Relaxed structures from a DFT study of cyclo[CH(Si)CHCHCHCH] adsorbed on Si-terminated NiSi2(111)

They can include metastable forms and reference structures, such as a clean host or a free molecule. Learned potentials proposed many of the starting structures, and made any amorphous part.

A slab (C5H5Ni36Si73), relaxed in rev-vdW-DF2 with the first 54 atoms held:
119
Lattice="11.5344 0 0 -5.7672 9.9891 0 0 0 27.5" pbc="T T F"
Si 0 2.22 6
Si 3.845 2.22 6
Si 7.69 2.22 6
Si -1.922 5.55 6
Si 1.922 5.55 6
Si 5.767 5.55 6
Si -3.845 8.879 6
Si 0 8.879 6
Si 3.845 8.879 6
Ni 1.922 1.11 6.785
Ni 5.767 1.11 6.785
Ni 9.612 1.11 6.785
Ni 0 4.44 6.785
Ni 3.845 4.44 6.785
Ni 7.69 4.44 6.785
Ni -1.922 7.769 6.785
Ni 1.922 7.769 6.785
Ni 5.767 7.769 6.785
Si 0 0 7.57
Si 3.845 0 7.57
Si 7.69 0 7.57
Si -1.922 3.33 7.57
Si 1.922 3.33 7.57
Si 5.767 3.33 7.57
Si -3.845 6.659 7.57
Si 0 6.659 7.57
Si 3.845 6.659 7.57
Si 1.922 1.11 9.139
Si 5.767 1.11 9.139
Si 9.612 1.11 9.139
Si 0 4.44 9.139
Si 3.845 4.44 9.139
Si 7.69 4.44 9.139
Si -1.922 7.769 9.139
Si 1.922 7.769 9.139
Si 5.767 7.769 9.139
Ni 0 0 9.924
Ni 3.845 0 9.924
Ni 7.69 0 9.924
Ni -1.922 3.33 9.924
Ni 1.922 3.33 9.924
Ni 5.767 3.33 9.924
Ni -3.845 6.659 9.924
Ni 0 6.659 9.924
Ni 3.845 6.659 9.924
Si 0 2.22 10.709
Si 3.845 2.22 10.709
Si 7.69 2.22 10.709
Si -1.922 5.55 10.709
Si 1.922 5.55 10.709
Si 5.767 5.55 10.709
Si -3.845 8.879 10.709
Si 0 8.879 10.709
Si 3.845 8.879 10.709
Si -1.896 3.311 12.284
Si 1.959 3.319 12.274
Si 5.798 3.3 12.281
Si 0.016 6.646 12.279
Si 3.908 6.647 12.278
Si 7.705 6.628 12.276
Si -5.716 9.976 12.275
Si -1.916 9.962 12.277
Si 1.958 9.975 12.281
Ni 3.863 2.194 13.047
Ni -1.909 5.537 13.045
Ni 1.976 5.546 13.027
Ni 0.003 8.871 13.04
Ni 3.919 8.876 13.043
Ni 0.049 2.209 13.057
Ni 7.724 2.196 13.06
Ni 5.803 5.507 13.094
Ni -3.825 8.827 13.09
Si 1.964 7.774 13.711
Si 0.036 4.441 13.788
Si 1.954 1.068 13.853
Si 5.793 1.103 13.854
Si 9.664 1.103 13.86
Si 3.872 4.406 13.87
Si 7.733 4.408 13.911
Si -1.889 7.737 13.894
Si 5.793 7.72 13.93
Si 0.088 2.235 15.439
Si 3.892 2.163 15.435
Si 2.013 5.583 15.404
Si 0.02 8.868 15.441
Si 7.733 2.165 15.453
Si -1.892 5.502 15.454
Si 5.82 5.467 15.519
Si -3.819 8.789 15.492
Si 3.955 8.892 15.455
Ni 2 7.873 15.916
Ni 0.092 4.514 16.035
Ni 1.968 1.027 16.145
Ni 5.796 1.085 16.161
Ni 9.717 1.137 16.159
Ni 3.861 4.371 16.168
Ni 7.77 4.359 16.235
Ni -1.858 7.7 16.215
Ni 5.772 7.665 16.264
Si 7.767 0.006 16.871
Si 5.792 3.287 16.943
Si 0.213 6.689 16.903
Si -5.732 9.933 16.933
Si -1.873 9.942 16.903
Si 1.949 3.236 16.979
Si -1.784 3.319 17.035
Si -3.788 6.593 16.958
Si 3.684 6.601 17.007
Si 0.149 3.89 18.327
C 1.056 6.679 18.668
C 2.643 6.74 18.727
H 2.961 7.75 19.046
H 0.675 7.577 19.185
C 0.657 5.41 19.465
C 2.987 5.7 19.734
C 1.921 4.992 20.149
H 4.013 5.525 20.064
H -0.184 5.596 20.152
H 1.963 4.159 20.855

A slab (C5H5Ni36Si73), relaxed in rev-vdW-DF2 with the first 54 atoms held:
119
Lattice="11.5344 0 0 -5.7672 9.9891 0 0 0 27.5" pbc="T T F"
Si 0 2.22 6
Si 3.845 2.22 6
Si 7.69 2.22 6
Si -1.922 5.55 6
Si 1.922 5.55 6
Si 5.767 5.55 6
Si -3.845 8.879 6
Si 0 8.879 6
Si 3.845 8.879 6
Ni 1.922 1.11 6.785
Ni 5.767 1.11 6.785
Ni 9.612 1.11 6.785
Ni 0 4.44 6.785
Ni 3.845 4.44 6.785
Ni 7.69 4.44 6.785
Ni -1.922 7.769 6.785
Ni 1.922 7.769 6.785
Ni 5.767 7.769 6.785
Si 0 0 7.57
Si 3.845 0 7.57
Si 7.69 0 7.57
Si -1.922 3.33 7.57
Si 1.922 3.33 7.57
Si 5.767 3.33 7.57
Si -3.845 6.659 7.57
Si 0 6.659 7.57
Si 3.845 6.659 7.57
Si 1.922 1.11 9.139
Si 5.767 1.11 9.139
Si 9.612 1.11 9.139
Si 0 4.44 9.139
Si 3.845 4.44 9.139
Si 7.69 4.44 9.139
Si -1.922 7.769 9.139
Si 1.922 7.769 9.139
Si 5.767 7.769 9.139
Ni 0 0 9.924
Ni 3.845 0 9.924
Ni 7.69 0 9.924
Ni -1.922 3.33 9.924
Ni 1.922 3.33 9.924
Ni 5.767 3.33 9.924
Ni -3.845 6.659 9.924
Ni 0 6.659 9.924
Ni 3.845 6.659 9.924
Si 0 2.22 10.709
Si 3.845 2.22 10.709
Si 7.69 2.22 10.709
Si -1.922 5.55 10.709
Si 1.922 5.55 10.709
Si 5.767 5.55 10.709
Si -3.845 8.879 10.709
Si 0 8.879 10.709
Si 3.845 8.879 10.709
Si -1.881 3.318 12.272
Si 1.961 3.309 12.276
Si 5.81 3.303 12.27
Si -3.812 6.635 12.275
Si 0.036 6.644 12.277
Si 3.875 6.641 12.276
Si -5.74 9.975 12.275
Si -1.894 9.963 12.277
Si 1.951 9.984 12.271
Ni 5.805 5.513 13.044
Ni 3.864 8.871 13.04
Ni 0.037 2.203 13.06
Ni 3.89 2.191 13.057
Ni 7.744 2.212 13.091
Ni -1.885 5.534 13.061
Ni 1.956 5.527 13.059
Ni -3.82 8.854 13.074
Ni 0.038 8.866 13.065
Si 1.964 1.09 13.843
Si 3.887 4.411 13.844
Si 5.781 7.737 13.816
Si 5.819 1.094 13.863
Si 9.663 1.087 13.886
Si 0.035 4.419 13.86
Si 7.734 4.431 13.885
Si 1.963 7.749 13.855
Si -1.886 7.752 13.851
Si 0.067 2.221 15.443
Si 3.906 2.167 15.438
Si -1.836 5.512 15.447
Si 1.974 5.513 15.44
Si 5.838 5.491 15.424
Si 0.045 8.852 15.45
Si 3.879 8.885 15.422
Si 7.77 2.209 15.481
Si -3.819 8.832 15.45
Ni 1.977 1.07 16.137
Ni 3.903 4.388 16.143
Ni -1.882 7.737 16.149
Ni 5.734 7.699 16.087
Ni 5.846 1.083 16.169
Ni 9.702 1.091 16.21
Ni 0.078 4.42 16.176
Ni 7.764 4.44 16.213
Ni 1.976 7.739 16.162
Si -1.847 3.316 16.933
Si 1.989 3.279 16.896
Si 5.83 3.306 16.896
Si 0.042 6.644 16.901
Si 3.884 6.599 16.866
Si -1.866 9.959 16.912
Si 2.002 9.957 16.901
Si -3.808 6.675 17.007
Si -5.679 9.955 16.993
Si 6.366 8.092 18.356
H 4.873 5.269 19.303
H 2.267 5.844 19.315
C 4.427 6.25 19.465
C 3.077 6.544 19.53
C 5.194 7.47 19.819
C 2.912 7.928 19.898
H 1.954 8.438 19.981
C 4.144 8.488 20.084
H 4.352 9.522 20.352
H 5.916 7.316 20.639

A slab (C5H5Ni36Si73), relaxed in rev-vdW-DF2 with the first 54 atoms held:
119
Lattice="11.5344 0 0 -5.7672 9.9891 0 0 0 27.5" pbc="T T F"
Si 0 2.22 6
Si 3.845 2.22 6
Si 7.69 2.22 6
Si -1.922 5.55 6
Si 1.922 5.55 6
Si 5.767 5.55 6
Si -3.845 8.879 6
Si 0 8.879 6
Si 3.845 8.879 6
Ni 1.922 1.11 6.785
Ni 5.767 1.11 6.785
Ni 9.612 1.11 6.785
Ni 0 4.44 6.785
Ni 3.845 4.44 6.785
Ni 7.69 4.44 6.785
Ni -1.922 7.769 6.785
Ni 1.922 7.769 6.785
Ni 5.767 7.769 6.785
Si 0 0 7.57
Si 3.845 0 7.57
Si 7.69 0 7.57
Si -1.922 3.33 7.57
Si 1.922 3.33 7.57
Si 5.767 3.33 7.57
Si -3.845 6.659 7.57
Si 0 6.659 7.57
Si 3.845 6.659 7.57
Si 1.922 1.11 9.139
Si 5.767 1.11 9.139
Si 9.612 1.11 9.139
Si 0 4.44 9.139
Si 3.845 4.44 9.139
Si 7.69 4.44 9.139
Si -1.922 7.769 9.139
Si 1.922 7.769 9.139
Si 5.767 7.769 9.139
Ni 0 0 9.924
Ni 3.845 0 9.924
Ni 7.69 0 9.924
Ni -1.922 3.33 9.924
Ni 1.922 3.33 9.924
Ni 5.767 3.33 9.924
Ni -3.845 6.659 9.924
Ni 0 6.659 9.924
Ni 3.845 6.659 9.924
Si 0 2.22 10.709
Si 3.845 2.22 10.709
Si 7.69 2.22 10.709
Si -1.922 5.55 10.709
Si 1.922 5.55 10.709
Si 5.767 5.55 10.709
Si -3.845 8.879 10.709
Si 0 8.879 10.709
Si 3.845 8.879 10.709
Si -1.891 3.294 12.273
Si 1.958 3.314 12.281
Si 5.798 3.31 12.279
Si -3.827 6.633 12.27
Si 0.044 6.633 12.272
Si 3.876 6.64 12.28
Si -5.751 9.982 12.272
Si -1.891 9.986 12.271
Si 1.965 9.979 12.273
Ni -1.89 5.499 13.037
Ni -3.841 8.876 13.035
Ni 0.057 8.874 13.046
Ni 0.038 2.204 13.083
Ni 3.881 2.2 13.068
Ni 7.723 2.198 13.078
Ni 1.958 5.531 13.067
Ni 5.798 5.526 13.064
Ni 3.878 8.862 13.076
Si -1.893 7.75 13.632
Si 1.962 1.091 13.88
Si 5.805 1.091 13.878
Si 9.65 1.092 13.881
Si 0.04 4.421 13.877
Si 3.881 4.417 13.875
Si 7.724 4.416 13.87
Si 1.962 7.748 13.873
Si 5.801 7.746 13.868
Si -1.869 5.491 15.422
Si -3.808 8.858 15.42
Si 0.074 8.858 15.434
Si 0.067 2.196 15.476
Si 3.905 2.204 15.461
Si 7.74 2.189 15.469
Si 1.992 5.514 15.462
Si 5.812 5.511 15.455
Si 3.9 8.844 15.467
Ni -1.873 7.732 15.817
Ni 1.999 1.072 16.195
Ni 5.815 1.072 16.191
Ni 9.675 1.081 16.184
Ni 0.06 4.428 16.192
Ni 3.903 4.409 16.182
Ni 7.742 4.417 16.178
Ni 1.972 7.734 16.184
Ni 5.833 7.729 16.177
Si -1.866 3.314 16.923
Si 1.978 3.299 16.918
Si 5.825 3.299 16.919
Si 3.903 6.634 16.915
Si -5.698 9.951 16.918
Si 1.974 9.955 16.927
Si -3.722 6.665 16.967
Si -0.011 6.683 16.994
Si -1.855 9.872 16.997
Si -1.865 7.738 18.18
C -2.162 7.546 20.098
H -1.449 5.382 20.19
H -3.813 9.114 20.241
C -2.284 6.077 20.255
C -3.541 8.061 20.282
C 7.929 5.771 20.427
C 7.155 6.993 20.444
H 7.513 4.768 20.511
H 6.072 7.044 20.543
H -1.331 8.067 20.593

A slab (C5H5Ni36Si73), relaxed in rev-vdW-DF2 with the first 54 atoms held:
119
Lattice="11.5344 0 0 -5.7672 9.9891 0 0 0 27.5" pbc="T T F"
Si 0 2.22 6
Si 3.845 2.22 6
Si 7.69 2.22 6
Si -1.922 5.55 6
Si 1.922 5.55 6
Si 5.767 5.55 6
Si -3.845 8.879 6
Si 0 8.879 6
Si 3.845 8.879 6
Ni 1.922 1.11 6.785
Ni 5.767 1.11 6.785
Ni 9.612 1.11 6.785
Ni 0 4.44 6.785
Ni 3.845 4.44 6.785
Ni 7.69 4.44 6.785
Ni -1.922 7.769 6.785
Ni 1.922 7.769 6.785
Ni 5.767 7.769 6.785
Si 0 0 7.57
Si 3.845 0 7.57
Si 7.69 0 7.57
Si -1.922 3.33 7.57
Si 1.922 3.33 7.57
Si 5.767 3.33 7.57
Si -3.845 6.659 7.57
Si 0 6.659 7.57
Si 3.845 6.659 7.57
Si 1.922 1.11 9.139
Si 5.767 1.11 9.139
Si 9.612 1.11 9.139
Si 0 4.44 9.139
Si 3.845 4.44 9.139
Si 7.69 4.44 9.139
Si -1.922 7.769 9.139
Si 1.922 7.769 9.139
Si 5.767 7.769 9.139
Ni 0 0 9.924
Ni 3.845 0 9.924
Ni 7.69 0 9.924
Ni -1.922 3.33 9.924
Ni 1.922 3.33 9.924
Ni 5.767 3.33 9.924
Ni -3.845 6.659 9.924
Ni 0 6.659 9.924
Ni 3.845 6.659 9.924
Si 0 2.22 10.709
Si 3.845 2.22 10.709
Si 7.69 2.22 10.709
Si -1.922 5.55 10.709
Si 1.922 5.55 10.709
Si 5.767 5.55 10.709
Si -3.845 8.879 10.709
Si 0 8.879 10.709
Si 3.845 8.879 10.709
Si -1.889 3.308 12.276
Si 1.958 3.311 12.276
Si 5.798 3.314 12.277
Si -3.81 6.636 12.278
Si 0.036 6.646 12.275
Si 3.882 6.655 12.272
Si -5.746 9.963 12.271
Si -1.896 9.97 12.277
Si 1.949 9.977 12.271
Ni 0.032 2.185 13.044
Ni 1.971 5.544 13.039
Ni 3.881 2.199 13.06
Ni 7.725 2.204 13.058
Ni -1.88 5.527 13.076
Ni 5.8 5.535 13.067
Ni -3.823 8.853 13.059
Ni 0.033 8.864 13.056
Ni 3.862 8.871 13.092
Si 1.954 1.084 13.846
Si 0.059 4.409 13.814
Si -1.889 7.753 13.842
Si 5.808 1.092 13.858
Si 9.643 1.101 13.887
Si 3.878 4.422 13.854
Si 7.726 4.421 13.854
Si 1.945 7.749 13.883
Si 5.789 7.753 13.866
Si 0.038 2.163 15.425
Si 3.901 2.186 15.441
Si 7.711 2.185 15.444
Si 1.996 5.556 15.42
Si -3.801 8.829 15.441
Si 0.039 8.883 15.439
Si -1.84 5.505 15.453
Si 5.832 5.525 15.452
Si 3.869 8.871 15.48
Ni 1.974 1.061 16.146
Ni 0.141 4.371 16.085
Ni -1.869 7.734 16.136
Ni 5.799 1.093 16.173
Ni 9.647 1.112 16.214
Ni 3.901 4.412 16.16
Ni 7.759 4.409 16.153
Ni 5.794 7.746 16.171
Ni 1.939 7.751 16.208
Si 1.991 3.273 16.867
Si 5.831 3.316 16.9
Si -3.794 6.632 16.918
Si 3.871 6.629 16.901
Si -1.882 9.941 16.894
Si -5.723 9.967 16.9
Si 1.953 9.977 16.928
Si -1.853 3.344 17.011
Si 0.017 6.628 16.994
Si -0.487 4.759 18.351
H 1.06 1.956 19.32
H 3.652 2.59 19.36
C 1.482 2.947 19.477
C 2.824 3.27 19.563
C 0.684 4.152 19.819
C 2.954 4.659 19.924
H 3.9 5.191 20.019
C 1.708 5.193 20.092
H 1.474 6.224 20.354
H -0.04 3.983 20.634
